Relaxed crystal structures

Ti2MoCo9 (R3m), relaxed in r2SCAN:
{"group": "R3m", "cell": {"a": 5.062, "c": 18.666}, "sites": [["Ti", "3a", 0, 0, 0], ["Ti", "3a", 0, 0, 0.216], ["Mo", "3a", 0, 0, 0.4314], ["Co", "9b", 0.1604, 0.8396, 0.7736], ["Co", "9b", 0.1658, 0.8342, 0.549], ["Co", "9b", 0.1728, 0.8272, 0.3265]]}

TiFeCo4Ge2 (R-3m), relaxed in r2SCAN:
{"group": "R-3m", "cell": {"a": 4.075, "c": 19.885}, "sites": [["Ti", "3a", 0, 0, 0], ["Fe", "3b", 0, 0, 0.5], ["Ge", "6c", 0, 0, 0.2515], ["Co", "6c", 0, 0, 0.1271], ["Co", "6c", 0, 0, 0.3775]]}

TiFeCo4Sn2 (P4/mmm), relaxed in r2SCAN:
{"group": "P4/mmm", "cell": {"a": 4.263, "c": 5.978}, "sites": [["Ti", "1a", 0, 0, 0], ["Fe", "1d", 0.5, 0.5, 0.5], ["Sn", "1c", 0.5, 0.5, 0], ["Sn", "1b", 0, 0, 0.5], ["Co", "4i", 0, 0.5, 0.2539]]}

TiFeCo3Ge2 (R3m), relaxed in r2SCAN:
{"group": "R3m", "cell": {"a": 4.015, "c": 19.26}, "sites": [["Ti", "3a", 0, 0, 0], ["Fe", "3a", 0, 0, 0.5104], ["Ge", "3a", 0, 0, 0.2525], ["Ge", "3a", 0, 0, 0.7617], ["Co", "3a", 0, 0, 0.1298], ["Co", "3a", 0, 0, 0.3827], ["Co", "3a", 0, 0, 0.6335]]}

Ti2FeCo6Ge3 (Immm), relaxed in r2SCAN:
{"group": "Immm", "cell": {"a": 4.091, "b": 12.268, "c": 5.747}, "sites": [["Fe", "2a", 0, 0, 0], ["Ti", "4g", 0, 0.3353, 0], ["Ge", "2c", 0.5, 0.5, 0], ["Ge", "4h", 0, 0.3291, 0.5], ["Co", "4j", 0.5, 0, 0.2409], ["Co", "8l", 0, 0.1639, 0.2459]]}

Ti2Co4GeAs (P4/mmm), relaxed in r2SCAN:
{"group": "P4/mmm", "cell": {"a": 4.113, "c": 5.815}, "sites": [["Ti", "1a", 0, 0, 0], ["Ti", "1d", 0.5, 0.5, 0.5], ["Ge", "1c", 0.5, 0.5, 0], ["As", "1b", 0, 0, 0.5], ["Co", "4i", 0, 0.5, 0.2516]]}

Ti3Co6Ge2As (I4/mmm), relaxed in r2SCAN:
{"group": "I4/mmm", "cell": {"a": 4.111, "c": 17.423}, "sites": [["As", "2a", 0, 0, 0], ["Ge", "4e", 0, 0, 0.3331], ["Ti", "2b", 0, 0, 0.5], ["Ti", "4e", 0, 0, 0.1672], ["Co", "4d", 0, 0.5, 0.25], ["Co", "8g", 0, 0.5, 0.0824]]}

Ti2VCo6Ge3 (I4/mmm), relaxed in r2SCAN:
{"group": "I4/mmm", "cell": {"a": 4.086, "c": 17.346}, "sites": [["Ge", "2a", 0, 0, 0], ["Ge", "4e", 0, 0, 0.3342], ["V", "2b", 0, 0, 0.5], ["Ti", "4e", 0, 0, 0.1666], ["Co", "4d", 0, 0.5, 0.25], ["Co", "8g", 0, 0.5, 0.0813]]}

Ti2TaCo6Ge3 (I4/mmm), relaxed in r2SCAN:
{"group": "I4/mmm", "cell": {"a": 4.137, "c": 17.538}, "sites": [["Ge", "2a", 0, 0, 0], ["Ge", "4e", 0, 0, 0.3313], ["Ta", "2b", 0, 0, 0.5], ["Ti", "4e", 0, 0, 0.1677], ["Co", "4d", 0, 0.5, 0.25], ["Co", "8g", 0, 0.5, 0.0845]]}

TiTaCo4Ge2 (P4/mmm), relaxed in r2SCAN:
{"group": "P4/mmm", "cell": {"a": 4.151, "c": 5.869}, "sites": [["Ti", "1a", 0, 0, 0], ["Ta", "1d", 0.5, 0.5, 0.5], ["Ge", "1c", 0.5, 0.5, 0], ["Ge", "1b", 0, 0, 0.5], ["Co", "4i", 0, 0.5, 0.2476]]}

Ti2TaCo6Ge3 (P-3m1), relaxed in r2SCAN:
{"group": "P-3m1", "cell": {"a": 4.135, "c": 10.138}, "sites": [["Ta", "1a", 0, 0, 0], ["Co", "2d", "1/3", "2/3", 0.0847], ["Ge", "2d", "2/3", "1/3", 0.1722], ["Co", "2c", 0, 0, 0.2512], ["Ti", "2d", "1/3", "2/3", 0.336], ["Co", "2d", "2/3", "1/3", 0.417], ["Ge", "1b", 0, 0, 0.5]]}

Ti2TaCo6Ge3 (Immm), relaxed in r2SCAN:
{"group": "Immm", "cell": {"a": 4.135, "b": 12.408, "c": 5.85}, "sites": [["Ta", "2a", 0, 0, 0], ["Ti", "4g", 0, 0.333, 0], ["Ge", "2c", 0.5, 0.5, 0], ["Ge", "4h", 0, 0.3314, 0.5], ["Co", "4j", 0.5, 0, 0.2523], ["Co", "8l", 0, 0.1674, 0.251]]}

Ti2TaCo6Ge3 (I4/mmm), relaxed in r2SCAN:
{"group": "I4/mmm", "cell": {"a": 4.076, "c": 18.276}, "sites": [["Ta", "2a", 0, 0, 0], ["Ge", "4e", 0, 0, 0.3311], ["Ge", "2b", 0, 0, 0.5], ["Ti", "4e", 0, 0, 0.1715], ["Co", "4d", 0, 0.5, 0.25], ["Co", "8g", 0, 0.5, 0.0855]]}
